Relaxed crystal structures

AsSBr (P21/c), relaxed in HSE06+D3:
{"group": "P2_1/c", "cell": {"a": 8.235, "b": 4.013, "c": 11.752, "beta": 130.07}, "sites": [["As", "4e", 0.2227, 0.3494, 0.3628], ["S", "4e", 0.082, 0.5395, 0.6806], ["Br", "4e", 0.3529, 0.4874, 0.0787]]}

CuAs11S12Br12 (P1), relaxed in HSE06+D3:
{"group": "P1", "cell": {"a": 8.267, "b": 11.741, "c": 9.04, "alpha": 89.6, "beta": 94.72, "gamma": 90.29}, "sites": [["Cu", "1a", 0.164, 0.4649, 0.364], ["As", "1a", 0.1394, 0.1259, 0.3615], ["As", "1a", 0.1474, 0.7809, 0.3706], ["As", "1a", 0.364, 0.2865, 0.1349], ["As", "1a", 0.3721, 0.6139, 0.1336], ["As", "1a", 0.3544, 0.9544, 0.1378], ["As", "1a", 0.8601, 0.2176, 0.6342], ["As", "1a", 0.8609, 0.5459, 0.6394], ["As", "1a", 0.8592, 0.8836, 0.6377], ["As", "1a", 0.639, 0.0495, 0.8626], ["As", "1a", 0.6385, 0.3793, 0.8616], ["As", "1a", 0.6403, 0.7134, 0.8632], ["S", "1a", 0.5976, 0.1829, 0.6789], ["S", "1a", 0.5979, 0.5123, 0.6773], ["S", "1a", 0.5979, 0.8465, 0.6798], ["S", "1a", 0.9002, 0.0156, 0.8203], ["S", "1a", 0.9013, 0.348, 0.8208], ["S", "1a", 0.9015, 0.6784, 0.8226], ["S", "1a", 0.4028, 0.1546, 0.322], ["S", "1a", 0.4283, 0.4831, 0.3088], ["S", "1a", 0.4031, 0.8186, 0.32], ["S", "1a", 0.1082, 0.3272, 0.1821], ["S", "1a", 0.1122, 0.6228, 0.211], ["S", "1a", 0.0956, 0.9894, 0.1829], ["Br", "1a", 0.7269, 0.1645, 0.0793], ["Br", "1a", 0.728, 0.4975, 0.0771], ["Br", "1a", 0.7257, 0.829, 0.0791], ["Br", "1a", 0.773, 0.334, 0.4188], ["Br", "1a", 0.7818, 0.6659, 0.4213], ["Br", "1a", 0.7735, 0.9995, 0.421], ["Br", "1a", 0.2742, 0.1676, 0.9191], ["Br", "1a", 0.2819, 0.502, 0.9154], ["Br", "1a", 0.2639, 0.8328, 0.9286], ["Br", "1a", 0.2205, 0.0017, 0.5781], ["Br", "1a", 0.2029, 0.3488, 0.5722], ["Br", "1a", 0.2308, 0.6702, 0.5869]]}

AuAs11S12Br12 (P1), relaxed in HSE06+D3:
{"group": "P1", "cell": {"a": 8.266, "b": 11.736, "c": 9.077, "alpha": 89.8, "beta": 94.61, "gamma": 90.13}, "sites": [["Au", "1a", 0.1516, 0.4676, 0.3769], ["As", "1a", 0.1385, 0.1273, 0.3615], ["As", "1a", 0.1485, 0.7867, 0.3705], ["As", "1a", 0.3631, 0.2862, 0.1358], ["As", "1a", 0.3744, 0.6171, 0.1314], ["As", "1a", 0.3555, 0.9561, 0.1373], ["As", "1a", 0.8596, 0.2159, 0.6356], ["As", "1a", 0.8601, 0.5455, 0.6395], ["As", "1a", 0.86, 0.8832, 0.6386], ["As", "1a", 0.6383, 0.0493, 0.8629], ["As", "1a", 0.6372, 0.3792, 0.8614], ["As", "1a", 0.6402, 0.7138, 0.863], ["S", "1a", 0.5965, 0.1824, 0.6802], ["S", "1a", 0.5971, 0.5123, 0.6779], ["S", "1a", 0.5984, 0.8468, 0.6807], ["S", "1a", 0.9, 0.0154, 0.8209], ["S", "1a", 0.8997, 0.3476, 0.82], ["S", "1a", 0.9014, 0.6779, 0.8225], ["S", "1a", 0.4024, 0.1548, 0.3225], ["S", "1a", 0.4366, 0.4882, 0.3058], ["S", "1a", 0.4046, 0.8208, 0.3189], ["S", "1a", 0.1037, 0.3205, 0.1786], ["S", "1a", 0.1131, 0.6286, 0.2078], ["S", "1a", 0.096, 0.9898, 0.183], ["Br", "1a", 0.7252, 0.1648, 0.0791], ["Br", "1a", 0.7285, 0.4977, 0.0761], ["Br", "1a", 0.7255, 0.8293, 0.0787], ["Br", "1a", 0.7738, 0.3322, 0.4202], ["Br", "1a", 0.7828, 0.6667, 0.4235], ["Br", "1a", 0.7745, 0.9985, 0.4224], ["Br", "1a", 0.2751, 0.1662, 0.9212], ["Br", "1a", 0.2799, 0.502, 0.9172], ["Br", "1a", 0.2639, 0.8342, 0.9284], ["Br", "1a", 0.2207, 0.0007, 0.5775], ["Br", "1a", 0.206, 0.3358, 0.5889], ["Br", "1a", 0.232, 0.6721, 0.5851]]}

RhAs11S12Br12 (P1), relaxed in HSE06+D3:
{"group": "P1", "cell": {"a": 8.249, "b": 11.344, "c": 9.086, "alpha": 90.19, "beta": 94.13, "gamma": 90.24}, "sites": [["Rh", "1a", 0.1575, 0.4844, 0.3748], ["As", "1a", 0.1385, 0.1417, 0.364], ["As", "1a", 0.1402, 0.8039, 0.3575], ["As", "1a", 0.3683, 0.3, 0.1405], ["As", "1a", 0.3774, 0.6235, 0.1304], ["As", "1a", 0.362, 0.964, 0.1336], ["As", "1a", 0.8633, 0.2112, 0.6366], ["As", "1a", 0.8603, 0.5404, 0.6385], ["As", "1a", 0.8612, 0.8768, 0.6352], ["As", "1a", 0.6364, 0.0442, 0.8635], ["As", "1a", 0.6358, 0.3742, 0.8642], ["As", "1a", 0.6382, 0.7094, 0.8639], ["S", "1a", 0.5976, 0.1813, 0.6788], ["S", "1a", 0.5959, 0.5112, 0.6794], ["S", "1a", 0.597, 0.8455, 0.679], ["S", "1a", 0.8999, 0.0144, 0.82], ["S", "1a", 0.9014, 0.348, 0.823], ["S", "1a", 0.9019, 0.6788, 0.8226], ["S", "1a", 0.4036, 0.1575, 0.3214], ["S", "1a", 0.4128, 0.4884, 0.3131], ["S", "1a", 0.4039, 0.8251, 0.3181], ["S", "1a", 0.1104, 0.3373, 0.1993], ["S", "1a", 0.1126, 0.633, 0.199], ["S", "1a", 0.0988, 0.9859, 0.1822], ["Br", "1a", 0.7258, 0.1668, 0.0801], ["Br", "1a", 0.722, 0.5007, 0.0809], ["Br", "1a", 0.723, 0.8335, 0.0803], ["Br", "1a", 0.7806, 0.335, 0.4197], ["Br", "1a", 0.7788, 0.665, 0.4206], ["Br", "1a", 0.778, 0.9991, 0.4193], ["Br", "1a", 0.2695, 0.1682, 0.9265], ["Br", "1a", 0.2843, 0.4993, 0.9171], ["Br", "1a", 0.2732, 0.8303, 0.9228], ["Br", "1a", 0.2178, 0.0015, 0.5794], ["Br", "1a", 0.2108, 0.3368, 0.5731], ["Br", "1a", 0.2186, 0.65, 0.564]]}

As23Se2S24Br23 (P1), relaxed in HSE06+D3:
{"group": "P1", "cell": {"a": 16.448, "b": 11.916, "c": 9.065, "alpha": 89.75, "beta": 94.23, "gamma": 90.16}, "sites": [["Se", "1a", 0.0783, 0.4418, 0.3472], ["Se", "1a", 0.6075, -0.0049, 0.5812], ["As", "1a", 0.0697, 0.1172, 0.3578], ["As", "1a", 0.0703, 0.781, 0.3644], ["As", "1a", 0.5669, 0.11, 0.3673], ["As", "1a", 0.5693, 0.4522, 0.3632], ["As", "1a", 0.5725, 0.7886, 0.3627], ["As", "1a", 0.2042, 0.2644, 0.1285], ["As", "1a", 0.1804, 0.6209, 0.1291], ["As", "1a", 0.1793, 0.9495, 0.1345], ["As", "1a", 0.6788, 0.2836, 0.1449], ["As", "1a", 0.68, 0.619, 0.1375], ["As", "1a", 0.6807, 0.9542, 0.1362], ["As", "1a", 0.4294, 0.2168, 0.6354], ["As", "1a", 0.431, 0.5553, 0.6388], ["As", "1a", 0.473, 0.9127, 0.6229], ["As", "1a", 0.9285, 0.2146, 0.638], ["As", "1a", 0.9299, 0.5486, 0.6387], ["As", "1a", 0.9298, 0.8828, 0.6376], ["As", "1a", 0.3208, 0.0204, 0.8294], ["As", "1a", 0.3193, 0.3842, 0.8602], ["As", "1a", 0.3214, 0.7273, 0.8537], ["As", "1a", 0.8197, 0.048, 0.8658], ["As", "1a", 0.8193, 0.3822, 0.8647], ["As", "1a", 0.819, 0.7157, 0.8629], ["S", "1a", 0.2988, 0.168, 0.668], ["S", "1a", 0.2997, 0.5167, 0.6811], ["S", "1a", 0.3033, 0.8654, 0.6782], ["S", "1a", 0.7979, 0.1785, 0.6827], ["S", "1a", 0.7989, 0.5127, 0.6816], ["S", "1a", 0.7988, 0.8473, 0.6807], ["S", "1a", 0.4583, 0.027, 0.8184], ["S", "1a", 0.4492, 0.3442, 0.8216], ["S", "1a", 0.4518, 0.6854, 0.8174], ["S", "1a", 0.9507, 0.0128, 0.8199], ["S", "1a", 0.9504, 0.3446, 0.8206], ["S", "1a", 0.9502, 0.6797, 0.8191], ["S", "1a", 0.2035, 0.1421, 0.3195], ["S", "1a", 0.2063, 0.4893, 0.3149], ["S", "1a", 0.2007, 0.8187, 0.3178], ["S", "1a", 0.6985, 0.1482, 0.3242], ["S", "1a", 0.7007, 0.4882, 0.3202], ["S", "1a", 0.7033, 0.8234, 0.3184], ["S", "1a", 0.0546, 0.3216, 0.1767], ["S", "1a", 0.0496, 0.6476, 0.1836], ["S", "1a", 0.0481, 0.9865, 0.179], ["S", "1a", 0.5483, 0.3231, 0.1809], ["S", "1a", 0.5497, 0.6566, 0.1807], ["S", "1a", 0.5489, 0.9818, 0.1772], ["Br", "1a", 0.3457, 0.1797, 0.0983], ["Br", "1a", 0.3596, 0.4989, 0.0749], ["Br", "1a", 0.3619, 0.8332, 0.0754], ["Br", "1a", 0.8639, 0.1621, 0.0795], ["Br", "1a", 0.863, 0.4958, 0.0781], ["Br", "1a", 0.8638, 0.8282, 0.0778], ["Br", "1a", 0.3864, 0.3388, 0.4281], ["Br", "1a", 0.3862, 0.6689, 0.4246], ["Br", "1a", 0.3989, 1.0025, 0.415], ["Br", "1a", 0.8879, 0.3311, 0.4241], ["Br", "1a", 0.8885, 0.6627, 0.4219], ["Br", "1a", 0.8878, 0.9978, 0.4221], ["Br", "1a", 0.1387, 0.1672, 0.9208], ["Br", "1a", 0.136, 0.5047, 0.9211], ["Br", "1a", 0.1328, 0.833, 0.9241], ["Br", "1a", 0.6394, 0.1723, 0.9247], ["Br", "1a", 0.6388, 0.5046, 0.9222], ["Br", "1a", 0.6407, 0.8368, 0.9194], ["Br", "1a", 0.11, 0.0041, 0.5756], ["Br", "1a", 0.1171, 0.3357, 0.5744], ["Br", "1a", 0.1135, 0.6677, 0.5768], ["Br", "1a", 0.6119, 0.3366, 0.5777], ["Br", "1a", 0.6149, 0.6708, 0.577]]}

As23Se2S24Br23 (P1), no spin, relaxed in HSE06+D3:
{"group": "P1", "cell": {"a": 16.453, "b": 11.78, "c": 9.055, "alpha": 90.05, "beta": 93.75, "gamma": 90.01}, "sites": [["Se", "1a", 0.0785, 0.4578, 0.3543], ["Se", "1a", 0.3916, 1.0128, 0.4267], ["As", "1a", 0.0693, 0.1139, 0.36], ["As", "1a", 0.0713, 0.7827, 0.3627], ["As", "1a", 0.5693, 0.1184, 0.3664], ["As", "1a", 0.5686, 0.4533, 0.3678], ["As", "1a", 0.5671, 0.7833, 0.3697], ["As", "1a", 0.1864, 0.2824, 0.1319], ["As", "1a", 0.1844, 0.6226, 0.1219], ["As", "1a", 0.1819, 0.9483, 0.1326], ["As", "1a", 0.6798, 0.2868, 0.1392], ["As", "1a", 0.6794, 0.6225, 0.1409], ["As", "1a", 0.6794, 0.9526, 0.1396], ["As", "1a", 0.4212, 0.1722, 0.5955], ["As", "1a", 0.4382, 0.5275, 0.6629], ["As", "1a", 0.4301, 0.8781, 0.6227], ["As", "1a", 0.9301, 0.2147, 0.6365], ["As", "1a", 0.93, 0.5472, 0.6376], ["As", "1a", 0.9294, 0.8803, 0.636], ["As", "1a", 0.3199, 0.0427, 0.861], ["As", "1a", 0.3214, 0.3816, 0.8638], ["As", "1a", 0.3225, 0.7114, 0.8616], ["As", "1a", 0.8195, 0.0492, 0.8646], ["As", "1a", 0.8186, 0.3824, 0.8647], ["As", "1a", 0.8184, 0.7154, 0.8644], ["S", "1a", 0.2955, 0.1786, 0.683], ["S", "1a", 0.3017, 0.5142, 0.6809], ["S", "1a", 0.3001, 0.8453, 0.6804], ["S", "1a", 0.7992, 0.1807, 0.6805], ["S", "1a", 0.7987, 0.5134, 0.6806], ["S", "1a", 0.7984, 0.8472, 0.6808], ["S", "1a", 0.4502, 0.0151, 0.8133], ["S", "1a", 0.4512, 0.3687, 0.8253], ["S", "1a", 0.4534, 0.6738, 0.8311], ["S", "1a", 0.9507, 0.0127, 0.8181], ["S", "1a", 0.9505, 0.347, 0.8194], ["S", "1a", 0.95, 0.6799, 0.8192], ["S", "1a", 0.2008, 0.1513, 0.3149], ["S", "1a", 0.2079, 0.4893, 0.3085], ["S", "1a", 0.2026, 0.8162, 0.3148], ["S", "1a", 0.7013, 0.1543, 0.3203], ["S", "1a", 0.7, 0.4889, 0.3217], ["S", "1a", 0.6996, 0.8201, 0.3209], ["S", "1a", 0.0528, 0.3308, 0.1782], ["S", "1a", 0.0512, 0.6454, 0.182], ["S", "1a", 0.0497, 0.9825, 0.179], ["S", "1a", 0.5487, 0.3206, 0.1842], ["S", "1a", 0.5478, 0.6529, 0.1849], ["S", "1a", 0.5481, 0.9869, 0.1842], ["Br", "1a", 0.3597, 0.1687, 0.0748], ["Br", "1a", 0.3481, 0.5054, 0.0979], ["Br", "1a", 0.3598, 0.8362, 0.0766], ["Br", "1a", 0.865, 0.1647, 0.0785], ["Br", "1a", 0.863, 0.4977, 0.0789], ["Br", "1a", 0.8631, 0.8306, 0.0783], ["Br", "1a", 0.383, 0.3186, 0.4097], ["Br", "1a", 0.3943, 0.6816, 0.4218], ["Br", "1a", 0.6139, 0.0042, 0.5823], ["Br", "1a", 0.8909, 0.3323, 0.4208], ["Br", "1a", 0.8897, 0.6634, 0.4202], ["Br", "1a", 0.8887, 0.9973, 0.4203], ["Br", "1a", 0.1317, 0.1734, 0.9221], ["Br", "1a", 0.137, 0.5045, 0.9145], ["Br", "1a", 0.1345, 0.8321, 0.9206], ["Br", "1a", 0.6386, 0.1707, 0.9228], ["Br", "1a", 0.6406, 0.5039, 0.9226], ["Br", "1a", 0.638, 0.8363, 0.9228], ["Br", "1a", 0.1124, 0.002, 0.5742], ["Br", "1a", 0.1167, 0.3414, 0.5718], ["Br", "1a", 0.1144, 0.6658, 0.5748], ["Br", "1a", 0.6115, 0.3376, 0.5817], ["Br", "1a", 0.6147, 0.6698, 0.5821]]}

As23Te2S24Br23 (P1), relaxed in HSE06+D3:
{"group": "P1", "cell": {"a": 16.486, "b": 11.799, "c": 9.081, "alpha": 90.25, "beta": 94.03, "gamma": 90.07}, "sites": [["Te", "1a", 0.0654, 0.4656, 0.3614], ["Te", "1a", 0.3881, 0.0083, 0.4062], ["As", "1a", 0.0688, 0.1162, 0.3606], ["As", "1a", 0.0717, 0.7903, 0.3609], ["As", "1a", 0.5688, 0.1159, 0.3639], ["As", "1a", 0.5688, 0.4528, 0.3663], ["As", "1a", 0.5686, 0.7845, 0.3681], ["As", "1a", 0.1816, 0.2859, 0.1326], ["As", "1a", 0.1866, 0.6218, 0.1265], ["As", "1a", 0.1838, 0.9509, 0.1348], ["As", "1a", 0.6797, 0.2852, 0.1398], ["As", "1a", 0.6793, 0.6217, 0.141], ["As", "1a", 0.6814, 0.9526, 0.139], ["As", "1a", 0.4209, 0.1771, 0.5954], ["As", "1a", 0.4374, 0.5263, 0.6643], ["As", "1a", 0.4305, 0.8711, 0.6262], ["As", "1a", 0.9293, 0.2136, 0.6383], ["As", "1a", 0.9286, 0.5471, 0.6403], ["As", "1a", 0.9294, 0.8808, 0.6368], ["As", "1a", 0.321, 0.045, 0.8584], ["As", "1a", 0.3201, 0.3818, 0.8633], ["As", "1a", 0.3222, 0.709, 0.8629], ["As", "1a", 0.8187, 0.0493, 0.8639], ["As", "1a", 0.8182, 0.3818, 0.8648], ["As", "1a", 0.8184, 0.7164, 0.8644], ["S", "1a", 0.2955, 0.1807, 0.6814], ["S", "1a", 0.301, 0.5147, 0.681], ["S", "1a", 0.3007, 0.8422, 0.6817], ["S", "1a", 0.7983, 0.1805, 0.6805], ["S", "1a", 0.798, 0.5127, 0.6816], ["S", "1a", 0.7986, 0.8467, 0.6804], ["S", "1a", 0.4503, 0.0173, 0.8085], ["S", "1a", 0.4499, 0.3683, 0.8255], ["S", "1a", 0.4529, 0.6718, 0.8337], ["S", "1a", 0.95, 0.0141, 0.8181], ["S", "1a", 0.9497, 0.3469, 0.8192], ["S", "1a", 0.9497, 0.6797, 0.8201], ["S", "1a", 0.1993, 0.1565, 0.3164], ["S", "1a", 0.2054, 0.4919, 0.3144], ["S", "1a", 0.2032, 0.8195, 0.3174], ["S", "1a", 0.7017, 0.1529, 0.3189], ["S", "1a", 0.7, 0.4887, 0.3212], ["S", "1a", 0.7009, 0.8209, 0.3202], ["S", "1a", 0.0475, 0.3242, 0.1706], ["S", "1a", 0.0519, 0.653, 0.1782], ["S", "1a", 0.0511, 0.9831, 0.1796], ["S", "1a", 0.5489, 0.3197, 0.1834], ["S", "1a", 0.5482, 0.6534, 0.1843], ["S", "1a", 0.5498, 0.9843, 0.1819], ["Br", "1a", 0.3604, 0.172, 0.0712], ["Br", "1a", 0.3477, 0.506, 0.0957], ["Br", "1a", 0.3603, 0.837, 0.0757], ["Br", "1a", 0.8643, 0.1646, 0.0772], ["Br", "1a", 0.863, 0.4979, 0.0789], ["Br", "1a", 0.8642, 0.8314, 0.0774], ["Br", "1a", 0.383, 0.3241, 0.4107], ["Br", "1a", 0.3951, 0.6822, 0.423], ["Br", "1a", 0.6137, 0.0039, 0.5805], ["Br", "1a", 0.8886, 0.3306, 0.4211], ["Br", "1a", 0.8895, 0.6621, 0.4214], ["Br", "1a", 0.8887, 0.9962, 0.4212], ["Br", "1a", 0.134, 0.1704, 0.9225], ["Br", "1a", 0.1368, 0.5058, 0.918], ["Br", "1a", 0.1366, 0.8353, 0.9225], ["Br", "1a", 0.6386, 0.1697, 0.9225], ["Br", "1a", 0.6404, 0.5033, 0.9227], ["Br", "1a", 0.6397, 0.8353, 0.922], ["Br", "1a", 0.1124, 0.0035, 0.5741], ["Br", "1a", 0.1137, 0.3379, 0.5826], ["Br", "1a", 0.1134, 0.6708, 0.5761], ["Br", "1a", 0.6113, 0.3377, 0.5799], ["Br", "1a", 0.6152, 0.6708, 0.5805]]}

As15Te2S16Br15 (P1), no spin, relaxed in HSE06+D3:
{"group": "P1", "cell": {"a": 8.229, "b": 7.876, "c": 18.143, "alpha": 89.81, "beta": 94.13, "gamma": 89.59}, "sites": [["Te", "1a", 0.1266, 0.6799, 0.1846], ["Te", "1a", 0.7178, 0.77, 0.547], ["As", "1a", 0.1405, 0.1731, 0.1837], ["As", "1a", 0.1397, 0.1778, 0.6785], ["As", "1a", 0.1339, 0.6922, 0.6789], ["As", "1a", 0.3645, 0.421, 0.0678], ["As", "1a", 0.3658, 0.9249, 0.0663], ["As", "1a", 0.3579, 0.4336, 0.5676], ["As", "1a", 0.3797, 0.9195, 0.5678], ["As", "1a", 0.8556, 0.3074, 0.3256], ["As", "1a", 0.8621, 0.8118, 0.3234], ["As", "1a", 0.8624, 0.3287, 0.817], ["As", "1a", 0.8605, 0.8258, 0.8176], ["As", "1a", 0.646, 0.0474, 0.4407], ["As", "1a", 0.6326, 0.5754, 0.4354], ["As", "1a", 0.6391, 0.0759, 0.9296], ["As", "1a", 0.6372, 0.5744, 0.9292], ["S", "1a", 0.6003, 0.2566, 0.3403], ["S", "1a", 0.5989, 0.7777, 0.3409], ["S", "1a", 0.5988, 0.2769, 0.8398], ["S", "1a", 0.597, 0.7742, 0.839], ["S", "1a", 0.9084, 0.0139, 0.4123], ["S", "1a", 0.895, 0.5194, 0.412], ["S", "1a", 0.9012, 0.0202, 0.9102], ["S", "1a", 0.9005, 0.5252, 0.9093], ["S", "1a", 0.403, 0.226, 0.1601], ["S", "1a", 0.4076, 0.728, 0.1595], ["S", "1a", 0.4017, 0.2347, 0.6582], ["S", "1a", 0.402, 0.7238, 0.6592], ["S", "1a", 0.0957, 0.4744, 0.0869], ["S", "1a", 0.101, 0.9741, 0.0912], ["S", "1a", 0.095, 0.4923, 0.5891], ["S", "1a", 0.102, 0.9755, 0.5915], ["Br", "1a", 0.72, 0.2477, 0.039], ["Br", "1a", 0.718, 0.7482, 0.0392], ["Br", "1a", 0.7261, 0.2476, 0.5398], ["Br", "1a", 0.7941, 0.4992, 0.2089], ["Br", "1a", 0.7924, 0.9886, 0.2089], ["Br", "1a", 0.7735, 0.5012, 0.7108], ["Br", "1a", 0.7722, 1.0071, 0.7134], ["Br", "1a", 0.2697, 0.2562, 0.4613], ["Br", "1a", 0.2781, 0.758, 0.4591], ["Br", "1a", 0.2697, 0.2509, 0.9625], ["Br", "1a", 0.2744, 0.7537, 0.9612], ["Br", "1a", 0.2301, -0.0003, 0.2894], ["Br", "1a", 0.2348, 0.4963, 0.2938], ["Br", "1a", 0.2238, 0.0078, 0.7889], ["Br", "1a", 0.2172, 0.5084, 0.7901]]}

As15Te2S16Br15 (P1), relaxed in HSE06+D3:
{"group": "P1", "cell": {"a": 8.229, "b": 7.876, "c": 18.144, "alpha": 89.81, "beta": 94.13, "gamma": 89.59}, "sites": [["Te", "1a", 0.1266, 0.6799, 0.1846], ["Te", "1a", 0.7178, 0.77, 0.547], ["As", "1a", 0.1405, 0.1731, 0.1837], ["As", "1a", 0.1397, 0.1778, 0.6785], ["As", "1a", 0.1339, 0.6922, 0.6789], ["As", "1a", 0.3645, 0.421, 0.0678], ["As", "1a", 0.3658, 0.925, 0.0663], ["As", "1a", 0.3579, 0.4336, 0.5676], ["As", "1a", 0.3797, 0.9195, 0.5678], ["As", "1a", 0.8556, 0.3074, 0.3256], ["As", "1a", 0.8621, 0.8118, 0.3234], ["As", "1a", 0.8624, 0.3287, 0.817], ["As", "1a", 0.8605, 0.8258, 0.8176], ["As", "1a", 0.646, 0.0474, 0.4407], ["As", "1a", 0.6326, 0.5754, 0.4354], ["As", "1a", 0.6391, 0.0759, 0.9296], ["As", "1a", 0.6372, 0.5744, 0.9292], ["S", "1a", 0.6003, 0.2566, 0.3403], ["S", "1a", 0.5989, 0.7777, 0.3409], ["S", "1a", 0.5988, 0.2769, 0.8398], ["S", "1a", 0.597, 0.7742, 0.839], ["S", "1a", 0.9084, 0.0139, 0.4123], ["S", "1a", 0.895, 0.5194, 0.412], ["S", "1a", 0.9012, 0.0202, 0.9102], ["S", "1a", 0.9005, 0.5252, 0.9093], ["S", "1a", 0.403, 0.226, 0.1601], ["S", "1a", 0.4076, 0.728, 0.1595], ["S", "1a", 0.4017, 0.2347, 0.6582], ["S", "1a", 0.402, 0.7238, 0.6591], ["S", "1a", 0.0957, 0.4744, 0.0869], ["S", "1a", 0.101, 0.9741, 0.0912], ["S", "1a", 0.0949, 0.4923, 0.5891], ["S", "1a", 0.102, 0.9755, 0.5915], ["Br", "1a", 0.72, 0.2477, 0.039], ["Br", "1a", 0.718, 0.7482, 0.0392], ["Br", "1a", 0.7261, 0.2476, 0.5398], ["Br", "1a", 0.7941, 0.4993, 0.2089], ["Br", "1a", 0.7924, 0.9886, 0.2089], ["Br", "1a", 0.7735, 0.5012, 0.7108], ["Br", "1a", 0.7722, 0.0071, 0.7134], ["Br", "1a", 0.2697, 0.2562, 0.4613], ["Br", "1a", 0.2781, 0.758, 0.4591], ["Br", "1a", 0.2696, 0.2509, 0.9625], ["Br", "1a", 0.2744, 0.7537, 0.9612], ["Br", "1a", 0.2301, 0.9997, 0.2894], ["Br", "1a", 0.2348, 0.4963, 0.2938], ["Br", "1a", 0.2238, 0.0078, 0.7889], ["Br", "1a", 0.2172, 0.5084, 0.7901]]}

As15Te2S16Br15 (P1), relaxed in HSE06+D3:
{"group": "P1", "cell": {"a": 8.263, "b": 7.995, "c": 18.087, "alpha": 90.14, "beta": 94.34, "gamma": 90.42}, "sites": [["Te", "1a", 0.1353, 0.6672, 0.1891], ["Te", "1a", 0.2281, 0.4783, 0.3065], ["As", "1a", 0.1473, 0.1882, 0.1845], ["As", "1a", 0.1408, 0.1753, 0.6822], ["As", "1a", 0.1386, 0.674, 0.6819], ["As", "1a", 0.3637, 0.4243, 0.0669], ["As", "1a", 0.3558, 0.9359, 0.0668], ["As", "1a", 0.3591, 0.4274, 0.57], ["As", "1a", 0.3602, 0.9237, 0.5699], ["As", "1a", 0.872, 0.3278, 0.3205], ["As", "1a", 0.8585, 0.8217, 0.32], ["As", "1a", 0.8595, 0.3258, 0.8182], ["As", "1a", 0.8595, 0.8266, 0.8186], ["As", "1a", 0.641, 0.0752, 0.4303], ["As", "1a", 0.6345, 0.5678, 0.4304], ["As", "1a", 0.6402, 0.075, 0.9308], ["As", "1a", 0.6409, 0.5751, 0.9314], ["S", "1a", 0.6028, 0.2698, 0.3406], ["S", "1a", 0.5972, 0.7628, 0.3394], ["S", "1a", 0.5989, 0.2696, 0.84], ["S", "1a", 0.5989, 0.7694, 0.8404], ["S", "1a", 0.9022, 0.0175, 0.4104], ["S", "1a", 0.8994, 0.5253, 0.41], ["S", "1a", 0.9011, 0.0224, 0.9097], ["S", "1a", 0.901, 0.5214, 0.9094], ["S", "1a", 0.4084, 0.2352, 0.1597], ["S", "1a", 0.405, 0.7363, 0.1573], ["S", "1a", 0.4013, 0.2345, 0.6611], ["S", "1a", 0.4, 0.7272, 0.6605], ["S", "1a", 0.0987, 0.4641, 0.0861], ["S", "1a", 0.1004, 0.9944, 0.0897], ["S", "1a", 0.0975, 0.4785, 0.5906], ["S", "1a", 0.0999, 0.9784, 0.5917], ["Br", "1a", 0.7237, 0.2456, 0.0391], ["Br", "1a", 0.7273, 0.7449, 0.0393], ["Br", "1a", 0.7251, 0.2441, 0.5388], ["Br", "1a", 0.7194, 0.7414, 0.5388], ["Br", "1a", 0.7801, 0.4905, 0.2101], ["Br", "1a", 0.7767, 0.9929, 0.2119], ["Br", "1a", 0.7745, 0.4946, 0.7107], ["Br", "1a", 0.774, 0.9942, 0.7108], ["Br", "1a", 0.273, 0.249, 0.4631], ["Br", "1a", 0.2733, 0.7566, 0.462], ["Br", "1a", 0.2797, 0.2567, 0.9578], ["Br", "1a", 0.2721, 0.7589, 0.9608], ["Br", "1a", 0.2293, 0.0005, 0.2883], ["Br", "1a", 0.2259, 0.0057, 0.7896], ["Br", "1a", 0.2231, 0.5063, 0.7901]]}
